Relaxed structures from a DFT study of ZnEt2 adsorbed on GaN(0001), with NH2 on three in four of the top Ga atoms and NH3 on the rest

They can include metastable forms and reference structures, such as a clean host or a free molecule. Learned potentials proposed many of the starting structures, and made any amorphous part.

A slab (C4Ga48H46N60Zn), relaxed in r2SCAN+rVV10 with the first 57 atoms held:
159
Lattice="11.0056 0 0 -5.5028 9.5311 0 0 0 36" pbc="T T F"
H 1.828 0.011 5
H -0.904 1.588 5
H 1.828 3.165 5
H 7.331 3.188 5
H 4.598 4.766 5
H 7.33 6.342 5
H 1.827 6.365 5
H -0.904 7.942 5
H 1.828 9.52 5
N 7.339 0.003 6.02
N 4.586 1.588 5.954
N 10.085 1.588 6.02
N 1.836 3.18 6.02
N 7.339 3.174 6.02
N -0.917 4.766 5.954
N 4.582 4.766 6.02
N -3.667 6.357 6.02
N 1.836 6.351 6.02
N -0.921 7.942 6.02
N 4.586 7.943 5.954
N -3.667 9.528 6.02
Ga 3.708 0.068 6.603
Ga 0.917 1.588 6.64
Ga 6.341 1.589 6.604
Ga 3.708 3.109 6.603
Ga -1.795 3.245 6.604
Ga 0.839 4.766 6.603
Ga 6.42 4.766 6.64
Ga -1.795 6.286 6.603
Ga 3.708 6.422 6.603
Ga 0.917 7.943 6.64
Ga 6.342 7.943 6.603
Ga 3.708 9.463 6.604
N 3.668 0 8.56
N 9.171 0 8.56
N 0.917 1.589 8.56
N 6.42 1.589 8.56
N -1.834 3.177 8.56
N 3.668 3.177 8.56
N 0.917 4.766 8.56
N 6.42 4.766 8.56
N -1.834 6.354 8.56
N 3.668 6.354 8.56
N -4.586 7.943 8.56
N 0.917 7.943 8.56
Ga 1.834 0 9.198
Ga 7.337 0 9.198
Ga -0.917 1.589 9.198
Ga 4.586 1.589 9.198
Ga 1.834 3.177 9.198
Ga 7.337 3.177 9.198
Ga -0.917 4.766 9.198
Ga 4.586 4.766 9.198
Ga -3.668 6.354 9.198
Ga 1.834 6.354 9.198
Ga -0.917 7.943 9.198
Ga 4.586 7.943 9.198
N 1.835 0.005 11.143
N -0.912 1.587 11.137
N 4.586 1.588 11.146
N 1.83 3.173 11.137
N 7.336 3.183 11.138
N -0.919 4.767 11.147
N 4.592 4.766 11.136
N 1.831 6.36 11.136
N 7.334 6.354 11.143
N -0.915 7.941 11.145
N 4.587 7.945 11.147
N 1.828 9.529 11.137
Ga 9.164 0.007 11.779
Ga 0.916 1.589 11.804
Ga 6.427 1.593 11.783
Ga 3.665 3.183 11.777
Ga 9.17 3.17 11.782
Ga 0.923 4.768 11.78
Ga 6.421 4.767 11.804
Ga 3.665 6.348 11.775
Ga -1.84 6.357 11.791
Ga -4.58 7.947 11.789
Ga 0.917 7.944 11.804
Ga -1.834 9.528 11.791
N 9.155 0.009 13.719
N 0.916 1.588 13.744
N 6.431 1.599 13.725
N 3.663 3.187 13.714
N 9.173 3.163 13.723
N 0.927 4.77 13.72
N 6.422 4.769 13.744
N 3.663 6.346 13.714
N -1.846 6.352 13.744
N 0.917 7.944 13.745
N -4.581 7.955 13.741
N -1.827 9.528 13.744
Ga 4.591 1.604 14.287
Ga -0.911 4.756 14.286
Ga 4.572 7.944 14.271
Ga 1.843 0.015 14.407
Ga 7.325 0.003 14.4
Ga 10.092 1.579 14.399
Ga 1.833 3.179 14.393
Ga 7.344 3.188 14.4
Ga 4.585 4.764 14.394
Ga 1.84 6.358 14.397
Ga 7.32 6.357 14.408
Ga -0.912 7.931 14.4
N 7.184 0.06 16.317
N 1.986 0.161 16.309
N 10.099 1.41 16.313
N 4.642 1.697 16.279
N 1.745 3.201 16.307
N 7.472 3.269 16.314
N -0.878 4.644 16.273
N 4.605 4.672 16.305
N 1.878 6.388 16.328
N 7.118 6.402 16.31
N -0.852 7.738 16.297
N 4.482 7.957 16.251
H 4.686 2.701 16.542
H -0.037 4.099 16.541
H 5.481 1.185 16.596
H 1.832 2.222 16.592
H -1.745 4.168 16.577
H 5.398 5.249 16.596
H 1.786 5.425 16.649
H 0.971 6.796 16.577
H 5.274 7.432 16.63
H 3.608 7.497 16.55
H 4.504 8.947 16.555
H 8.048 0.417 16.716
H 3.783 1.283 16.652
H -0.069 1.842 16.692
H 9.348 1.966 16.714
H 7.371 2.336 16.705
H 2.585 3.627 16.692
H 6.667 3.767 16.685
H 3.806 5.17 16.689
H -0.808 5.58 16.676
H -3.653 7.296 16.722
H -1.737 7.459 16.702
H 1.628 8.642 16.676
H -2.842 9.045 16.699
H 1.127 0.075 16.84
H 7.599 5.679 16.834
H -0.493 8.522 16.83
H 4.752 6.485 18.574
H -0.137 6.58 18.566
H 0.505 4.077 18.787
H 4.215 9.028 18.802
Zn 2.298 6.567 19.221
C 0.407 6.177 19.426
C 4.199 6.913 19.416
C 0.103 4.683 19.605
C 4.571 8.388 19.615
H -0.974 4.481 19.656
H 5.655 8.535 19.685
H 4.529 6.338 20.29
H 0.032 6.732 20.294
H 0.541 4.293 20.526
H 4.138 8.788 20.535

A slab (C4Ga48H46N60Zn), relaxed in r2SCAN+rVV10 with the first 57 atoms held:
159
Lattice="11.0056 0 0 -5.5028 9.5311 0 0 0 36" pbc="T T F"
H 1.828 0.011 5
H -0.904 1.588 5
H 1.828 3.165 5
H 7.331 3.188 5
H 4.598 4.766 5
H 7.33 6.342 5
H 1.827 6.365 5
H -0.904 7.942 5
H 1.828 9.52 5
N 7.339 0.003 6.02
N 4.586 1.588 5.954
N 10.085 1.588 6.02
N 1.836 3.18 6.02
N 7.339 3.174 6.02
N -0.917 4.766 5.954
N 4.582 4.766 6.02
N -3.667 6.357 6.02
N 1.836 6.351 6.02
N -0.921 7.942 6.02
N 4.586 7.943 5.954
N -3.667 9.528 6.02
Ga 3.708 0.068 6.603
Ga 0.917 1.588 6.64
Ga 6.341 1.589 6.604
Ga 3.708 3.109 6.603
Ga -1.795 3.245 6.604
Ga 0.839 4.766 6.603
Ga 6.42 4.766 6.64
Ga -1.795 6.286 6.603
Ga 3.708 6.422 6.603
Ga 0.917 7.943 6.64
Ga 6.342 7.943 6.603
Ga 3.708 9.463 6.604
N 3.668 0 8.56
N 9.171 0 8.56
N 0.917 1.589 8.56
N 6.42 1.589 8.56
N -1.834 3.177 8.56
N 3.668 3.177 8.56
N 0.917 4.766 8.56
N 6.42 4.766 8.56
N -1.834 6.354 8.56
N 3.668 6.354 8.56
N -4.586 7.943 8.56
N 0.917 7.943 8.56
Ga 1.834 0 9.198
Ga 7.337 0 9.198
Ga -0.917 1.589 9.198
Ga 4.586 1.589 9.198
Ga 1.834 3.177 9.198
Ga 7.337 3.177 9.198
Ga -0.917 4.766 9.198
Ga 4.586 4.766 9.198
Ga -3.668 6.354 9.198
Ga 1.834 6.354 9.198
Ga -0.917 7.943 9.198
Ga 4.586 7.943 9.198
N 1.835 0.004 11.145
N -0.911 1.585 11.137
N 4.586 1.587 11.147
N 1.831 3.172 11.136
N 7.337 3.183 11.136
N -0.918 4.766 11.147
N 4.592 4.764 11.137
N 1.831 6.36 11.137
N 7.333 6.354 11.143
N -0.914 7.941 11.143
N 4.587 7.944 11.145
N 1.83 9.528 11.138
Ga 9.165 0.004 11.782
Ga 0.917 1.589 11.805
Ga 6.428 1.592 11.782
Ga 3.664 3.182 11.78
Ga 9.17 3.168 11.779
Ga 0.925 4.766 11.777
Ga 6.421 4.766 11.803
Ga 3.666 6.349 11.776
Ga -1.84 6.358 11.789
Ga -4.582 7.946 11.79
Ga 0.917 7.943 11.805
Ga -1.833 9.526 11.791
N 9.158 0.005 13.723
N 0.918 1.589 13.745
N 6.433 1.598 13.722
N 3.66 3.184 13.72
N 9.173 3.16 13.719
N 0.929 4.765 13.717
N 6.423 4.766 13.742
N 3.664 6.346 13.713
N -1.846 6.353 13.741
N 0.915 7.943 13.745
N -4.585 7.952 13.742
N -1.825 9.524 13.744
Ga 4.593 1.6 14.286
Ga -0.91 4.755 14.272
Ga 4.571 7.941 14.286
Ga 1.843 0.012 14.399
Ga 7.325 0.002 14.399
Ga 10.093 1.576 14.398
Ga 1.83 3.18 14.403
Ga 7.346 3.187 14.399
Ga 4.586 4.764 14.39
Ga 1.837 6.355 14.395
Ga 7.321 6.355 14.406
Ga -0.911 7.928 14.408
N 7.192 0.071 16.313
N 1.983 0.16 16.297
N 10.121 1.424 16.314
N 4.675 1.688 16.272
N 1.773 3.177 16.334
N 7.485 3.284 16.312
N -0.876 4.675 16.253
N 4.614 4.679 16.301
N 1.903 6.417 16.308
N 7.122 6.409 16.308
N -0.845 7.735 16.309
N 4.469 7.938 16.278
H 4.723 2.689 16.54
H 3.578 7.476 16.544
H 5.522 1.176 16.577
H 1.9 2.186 16.567
H -0.048 4.138 16.553
H -1.748 4.207 16.56
H 5.413 5.251 16.587
H -0.81 5.625 16.628
H 1.004 6.814 16.593
H 5.257 7.399 16.647
H 4.497 8.921 16.594
H 8.05 0.449 16.705
H 3.83 1.277 16.672
H -0.045 1.878 16.662
H 9.372 1.98 16.719
H 7.394 2.356 16.717
H 2.63 3.603 16.683
H 6.683 3.781 16.688
H 3.821 5.182 16.689
H 1.874 5.475 16.692
H -3.65 7.313 16.699
H -1.732 7.485 16.727
H 1.661 8.656 16.683
H -2.838 9.061 16.701
H 1.123 0.082 16.828
H 7.62 5.7 16.835
H -0.459 8.513 16.832
H 2.92 1.206 18.623
H 4.203 3.447 18.666
H -1.192 3.508 18.665
H 0.148 5.758 18.672
Zn 1.176 2.88 19.29
C 2.846 1.911 19.458
C 4.1 2.791 19.535
C -0.513 3.815 19.467
C -0.4 5.344 19.523
H -1.381 5.833 19.543
H 5.019 2.196 19.596
H 2.78 1.288 20.358
H 4.082 3.437 20.416
H -0.984 3.454 20.389
H 0.134 5.67 20.418

A slab (C4Ga48H46N60Zn), relaxed in r2SCAN+rVV10 with the first 57 atoms held:
159
Lattice="11.0056 0 0 -5.5028 9.5311 0 0 0 36" pbc="T T F"
H 1.828 0.011 5
H -0.904 1.588 5
H 1.828 3.165 5
H 7.331 3.188 5
H 4.598 4.766 5
H 7.33 6.342 5
H 1.827 6.365 5
H -0.904 7.942 5
H 1.828 9.52 5
N 7.339 0.003 6.02
N 4.586 1.588 5.954
N 10.085 1.588 6.02
N 1.836 3.18 6.02
N 7.339 3.174 6.02
N -0.917 4.766 5.954
N 4.582 4.766 6.02
N -3.667 6.357 6.02
N 1.836 6.351 6.02
N -0.921 7.942 6.02
N 4.586 7.943 5.954
N -3.667 9.528 6.02
Ga 3.708 0.068 6.603
Ga 0.917 1.588 6.64
Ga 6.341 1.589 6.604
Ga 3.708 3.109 6.603
Ga -1.795 3.245 6.604
Ga 0.839 4.766 6.603
Ga 6.42 4.766 6.64
Ga -1.795 6.286 6.603
Ga 3.708 6.422 6.603
Ga 0.917 7.943 6.64
Ga 6.342 7.943 6.603
Ga 3.708 9.463 6.604
N 3.668 0 8.56
N 9.171 0 8.56
N 0.917 1.589 8.56
N 6.42 1.589 8.56
N -1.834 3.177 8.56
N 3.668 3.177 8.56
N 0.917 4.766 8.56
N 6.42 4.766 8.56
N -1.834 6.354 8.56
N 3.668 6.354 8.56
N -4.586 7.943 8.56
N 0.917 7.943 8.56
Ga 1.834 0 9.198
Ga 7.337 0 9.198
Ga -0.917 1.589 9.198
Ga 4.586 1.589 9.198
Ga 1.834 3.177 9.198
Ga 7.337 3.177 9.198
Ga -0.917 4.766 9.198
Ga 4.586 4.766 9.198
Ga -3.668 6.354 9.198
Ga 1.834 6.354 9.198
Ga -0.917 7.943 9.198
Ga 4.586 7.943 9.198
N 1.836 0.003 11.145
N -0.911 1.585 11.137
N 4.587 1.586 11.147
N 1.831 3.171 11.136
N 7.337 3.183 11.136
N -0.918 4.766 11.147
N 4.592 4.764 11.137
N 1.832 6.36 11.136
N 7.334 6.353 11.143
N -0.914 7.94 11.143
N 4.587 7.944 11.146
N 1.83 9.527 11.138
Ga 9.166 0.004 11.782
Ga 0.917 1.588 11.804
Ga 6.428 1.591 11.781
Ga 3.665 3.181 11.779
Ga 9.171 3.167 11.779
Ga 0.925 4.766 11.776
Ga 6.422 4.765 11.803
Ga 3.667 6.348 11.777
Ga -1.84 6.357 11.79
Ga -4.582 7.945 11.791
Ga 0.917 7.943 11.805
Ga -1.833 9.525 11.791
N 9.159 0.005 13.724
N 0.919 1.587 13.745
N 6.434 1.597 13.721
N 3.662 3.184 13.718
N 9.174 3.159 13.719
N 0.929 4.764 13.715
N 6.423 4.766 13.743
N 3.664 6.345 13.714
N -1.845 6.352 13.742
N 0.916 7.942 13.745
N -4.584 7.951 13.744
N -1.825 9.522 13.744
Ga 4.594 1.599 14.283
Ga -0.909 4.753 14.272
Ga 4.572 7.94 14.287
Ga 1.844 0.011 14.402
Ga 7.326 0.001 14.399
Ga -0.911 1.577 14.399
Ga 1.831 3.179 14.398
Ga 7.346 3.186 14.398
Ga 4.586 4.764 14.392
Ga 1.838 6.354 14.396
Ga 7.321 6.354 14.407
Ga -0.91 7.926 14.409
N 7.193 0.07 16.312
N 1.982 0.162 16.3
N 10.118 1.428 16.315
N 4.677 1.682 16.268
N 1.794 3.19 16.329
N 7.487 3.279 16.311
N -0.873 4.674 16.254
N 4.611 4.679 16.304
N 1.907 6.413 16.308
N 7.123 6.407 16.309
N -0.848 7.73 16.31
N 4.467 7.937 16.279
H 4.726 2.68 16.54
H 3.576 7.473 16.543
H 5.523 1.168 16.572
H 1.9 2.199 16.573
H 2.674 3.595 16.645
H -0.04 4.146 16.555
H -1.742 4.203 16.562
H 5.415 5.244 16.589
H -0.811 5.626 16.626
H 1.013 6.812 16.601
H 4.492 8.92 16.596
H 8.05 0.45 16.705
H 3.832 1.271 16.668
H -0.043 1.867 16.672
H 9.372 1.993 16.713
H 7.385 2.352 16.716
H 6.694 3.787 16.69
H 3.822 5.193 16.688
H 1.875 5.471 16.69
H -3.658 7.314 16.699
H 5.255 7.4 16.65
H -1.741 7.489 16.722
H 1.661 8.655 16.684
H -2.841 9.064 16.709
H 1.121 0.086 16.831
H 7.626 5.704 16.84
H -0.46 8.507 16.834
H 2.877 1.376 18.584
H 0.227 5.486 18.636
H 4.606 3.311 18.709
H -1.541 3.568 18.737
Zn 1.546 3.408 19.244
C 2.941 2.071 19.427
C 4.356 2.654 19.547
C 0.168 4.759 19.452
H 5.124 1.872 19.587
C -1.256 4.201 19.582
H -2.009 4.994 19.652
H 2.718 1.469 20.316
H 0.414 5.329 20.356
H 4.465 3.251 20.455
H -1.362 3.585 20.478

A slab (C4Ga48H46N60Zn), relaxed in r2SCAN+rVV10 with the first 57 atoms held:
159
Lattice="11.0056 0 0 -5.5028 9.5311 0 0 0 36" pbc="T T F"
H 1.828 0.011 5
H -0.904 1.588 5
H 1.828 3.165 5
H 7.331 3.188 5
H 4.598 4.766 5
H 7.33 6.342 5
H 1.827 6.365 5
H -0.904 7.942 5
H 1.828 9.52 5
N 7.339 0.003 6.02
N 4.586 1.588 5.954
N 10.085 1.588 6.02
N 1.836 3.18 6.02
N 7.339 3.174 6.02
N -0.917 4.766 5.954
N 4.582 4.766 6.02
N -3.667 6.357 6.02
N 1.836 6.351 6.02
N -0.921 7.942 6.02
N 4.586 7.943 5.954
N -3.667 9.528 6.02
Ga 3.708 0.068 6.603
Ga 0.917 1.588 6.64
Ga 6.341 1.589 6.604
Ga 3.708 3.109 6.603
Ga -1.795 3.245 6.604
Ga 0.839 4.766 6.603
Ga 6.42 4.766 6.64
Ga -1.795 6.286 6.603
Ga 3.708 6.422 6.603
Ga 0.917 7.943 6.64
Ga 6.342 7.943 6.603
Ga 3.708 9.463 6.604
N 3.668 0 8.56
N 9.171 0 8.56
N 0.917 1.589 8.56
N 6.42 1.589 8.56
N -1.834 3.177 8.56
N 3.668 3.177 8.56
N 0.917 4.766 8.56
N 6.42 4.766 8.56
N -1.834 6.354 8.56
N 3.668 6.354 8.56
N -4.586 7.943 8.56
N 0.917 7.943 8.56
Ga 1.834 0 9.198
Ga 7.337 0 9.198
Ga -0.917 1.589 9.198
Ga 4.586 1.589 9.198
Ga 1.834 3.177 9.198
Ga 7.337 3.177 9.198
Ga -0.917 4.766 9.198
Ga 4.586 4.766 9.198
Ga -3.668 6.354 9.198
Ga 1.834 6.354 9.198
Ga -0.917 7.943 9.198
Ga 4.586 7.943 9.198
N 1.835 0.003 11.144
N -0.913 1.586 11.138
N 4.586 1.586 11.147
N 1.83 3.171 11.136
N 7.336 3.183 11.137
N -0.92 4.766 11.146
N 4.591 4.765 11.137
N 1.832 6.36 11.136
N 7.332 6.354 11.144
N -0.916 7.94 11.143
N 4.586 7.944 11.146
N 1.828 9.528 11.138
Ga 9.164 0.004 11.782
Ga 0.916 1.587 11.804
Ga 6.426 1.593 11.783
Ga 3.664 3.182 11.777
Ga 9.17 3.168 11.78
Ga 0.924 4.767 11.775
Ga 6.42 4.765 11.804
Ga 3.666 6.349 11.779
Ga -1.841 6.357 11.789
Ga -4.583 7.947 11.792
Ga 0.915 7.943 11.803
Ga -1.834 9.525 11.791
N 9.155 0.005 13.723
N 0.916 1.586 13.744
N 6.431 1.602 13.726
N 3.661 3.184 13.715
N 9.173 3.161 13.723
N 0.928 4.767 13.711
N 6.421 4.765 13.744
N 3.665 6.344 13.717
N -1.848 6.352 13.742
N 0.913 7.941 13.741
N -4.587 7.954 13.745
N -1.827 9.523 13.745
Ga 4.59 1.601 14.285
Ga -0.909 4.756 14.274
Ga 4.569 7.941 14.29
Ga 1.843 0.013 14.406
Ga 7.321 -0.001 14.395
Ga 10.092 1.575 14.399
Ga 1.831 3.179 14.391
Ga 7.349 3.19 14.399
Ga 4.583 4.761 14.395
Ga 1.836 6.354 14.395
Ga 7.317 6.357 14.403
Ga -0.911 7.926 14.407
N 7.161 0.065 16.302
N 1.978 0.16 16.309
N 10.094 1.424 16.314
N 4.626 1.679 16.276
N 1.723 3.191 16.304
N 7.449 3.255 16.333
N -0.829 4.662 16.255
N 4.626 4.661 16.308
N 1.902 6.434 16.307
N 7.107 6.388 16.302
N -0.855 7.722 16.306
N 4.455 7.943 16.281
H 4.677 2.679 16.55
H 0.02 4.113 16.505
H 3.562 7.479 16.542
H 5.461 1.155 16.587
H 3.762 1.266 16.639
H 1.833 2.213 16.586
H -1.682 4.205 16.602
H 5.407 5.263 16.584
H -0.744 5.607 16.637
H 1.002 6.825 16.594
H 4.478 8.927 16.595
H 8.004 0.451 16.717
H -0.089 1.891 16.687
H 9.322 1.967 16.693
H 7.311 2.307 16.677
H 2.537 3.643 16.711
H 6.609 3.734 16.656
H 3.82 5.129 16.712
H 1.889 5.502 16.713
H -3.655 7.274 16.726
H 5.242 7.409 16.658
H -1.744 7.451 16.709
H 1.632 8.651 16.676
H -2.873 9.03 16.712
H 1.106 0.097 16.822
H 7.587 5.657 16.815
H -0.492 8.504 16.839
H -2.159 5.808 18.47
H 6.588 1.5 18.655
H 8.959 0.488 18.762
H 0.039 4.513 18.888
Zn 8.101 3.464 19.191
C -2.004 5.18 19.353
C 7.286 1.724 19.468
C 8.287 0.57 19.622
C -0.503 5.068 19.658
H -0.025 6.05 19.742
H 2.283 9.134 19.733
H -2.501 5.715 20.171
H 6.67 1.793 20.373
H 8.923 0.705 20.501
H -0.326 4.545 20.601

A slab (C4Ga48H46N60Zn), relaxed in r2SCAN+rVV10 with the first 57 atoms held:
159
Lattice="11.0056 0 0 -5.5028 9.5311 0 0 0 36" pbc="T T F"
H 1.828 0.011 5
H -0.904 1.588 5
H 1.828 3.165 5
H 7.331 3.188 5
H 4.598 4.766 5
H 7.33 6.342 5
H 1.827 6.365 5
H -0.904 7.942 5
H 1.828 9.52 5
N 7.339 0.003 6.02
N 4.586 1.588 5.954
N 10.085 1.588 6.02
N 1.836 3.18 6.02
N 7.339 3.174 6.02
N -0.917 4.766 5.954
N 4.582 4.766 6.02
N -3.667 6.357 6.02
N 1.836 6.351 6.02
N -0.921 7.942 6.02
N 4.586 7.943 5.954
N -3.667 9.528 6.02
Ga 3.708 0.068 6.603
Ga 0.917 1.588 6.64
Ga 6.341 1.589 6.604
Ga 3.708 3.109 6.603
Ga -1.795 3.245 6.604
Ga 0.839 4.766 6.603
Ga 6.42 4.766 6.64
Ga -1.795 6.286 6.603
Ga 3.708 6.422 6.603
Ga 0.917 7.943 6.64
Ga 6.342 7.943 6.603
Ga 3.708 9.463 6.604
N 3.668 0 8.56
N 9.171 0 8.56
N 0.917 1.589 8.56
N 6.42 1.589 8.56
N -1.834 3.177 8.56
N 3.668 3.177 8.56
N 0.917 4.766 8.56
N 6.42 4.766 8.56
N -1.834 6.354 8.56
N 3.668 6.354 8.56
N -4.586 7.943 8.56
N 0.917 7.943 8.56
Ga 1.834 0 9.198
Ga 7.337 0 9.198
Ga -0.917 1.589 9.198
Ga 4.586 1.589 9.198
Ga 1.834 3.177 9.198
Ga 7.337 3.177 9.198
Ga -0.917 4.766 9.198
Ga 4.586 4.766 9.198
Ga -3.668 6.354 9.198
Ga 1.834 6.354 9.198
Ga -0.917 7.943 9.198
Ga 4.586 7.943 9.198
N 1.838 0.004 11.16
N -0.911 1.589 11.158
N 4.589 1.589 11.169
N 1.834 3.177 11.163
N 7.336 3.18 11.156
N -0.92 4.769 11.164
N 4.59 4.758 11.155
N 1.831 6.361 11.153
N 7.331 6.35 11.152
N -0.913 7.944 11.157
N 4.584 7.942 11.161
N 1.831 9.528 11.155
Ga 9.164 0.004 11.778
Ga 0.92 1.588 11.789
Ga 6.431 1.589 11.792
Ga 3.671 3.177 11.79
Ga 9.169 3.175 11.78
Ga 0.918 4.774 11.772
Ga 6.42 4.764 11.801
Ga 3.667 6.343 11.771
Ga -1.845 6.364 11.783
Ga -4.582 7.941 11.776
Ga 0.916 7.946 11.805
Ga -1.829 9.527 11.791
N 3.667 6.34 13.731
N -1.855 6.366 13.749
N -4.582 7.945 13.744
N 9.166 0.008 13.752
N 0.928 1.594 13.779
N 6.438 1.591 13.761
N -1.829 3.168 13.758
N 3.656 3.177 13.786
N 0.914 4.784 13.761
N 6.417 4.764 13.762
N 0.917 7.949 13.767
N -1.829 9.527 13.774
Ga 4.599 1.586 14.317
Ga 1.81 3.202 14.334
Ga -0.935 4.775 14.286
Ga 4.583 7.939 14.257
Ga 7.333 0.001 14.417
Ga -0.909 1.581 14.362
Ga 7.342 3.187 14.4
Ga 4.59 4.778 14.4
Ga 7.33 6.349 14.405
Ga 1.842 6.376 14.386
Ga -0.913 7.932 14.411
Ga -3.666 9.525 14.368
N 10.115 1.512 16.346
N 4.918 1.556 16.337
N 7.209 3.215 16.335
N 4.468 4.624 16.322
N -0.842 4.959 16.3
N 2.02 6.404 16.31
N 7.191 6.497 16.338
N -0.856 7.709 16.334
N 4.429 7.841 16.273
N -3.691 9.4 16.348
N 1.697 9.445 16.339
H 2.445 2.051 16.385
H 5.407 0.668 16.529
H 5.671 2.273 16.499
N 2.207 3.024 16.543
H 3.118 3.581 16.511
H -0.827 6.023 16.472
H 3.57 7.249 16.464
H -3.762 8.367 16.484
H 9.18 1.187 16.6
H 2.227 5.472 16.646
H 2.735 0.08 16.729
H -0.872 2.47 16.696
H 5.279 4.166 16.729
H 7.322 4.162 16.687
H 0.033 4.586 16.658
H 6.484 5.865 16.701
H 5.271 7.457 16.707
H -0.102 8.274 16.723
H 4.215 8.745 16.685
H 7.889 2.664 16.85
H -1.61 4.536 16.822
H 1.166 6.691 16.779
H -1.698 7.967 16.837
H 2.043 8.603 16.783
H 4.291 5.453 16.874
H -2.98 6.323 16.889
H 7.391 0.698 16.952
H 4.2 1.698 17.042
Zn 0.375 0.49 17.586
C 1.657 3.096 17.931
H 0.606 3.41 17.932
H 1.66 2.083 18.357
H 2.425 5.032 18.6
C 2.441 3.98 18.889
H 3.482 3.663 18.96
H 3.635 8.433 19.15
H 5.095 7.452 19.258
C -0.036 0.07 19.457
C 4.605 8.348 19.654
H 10.46 0.935 19.9
H 1.988 3.904 19.88
H -4.6 9.485 20.011
H 4.393 8.152 20.71
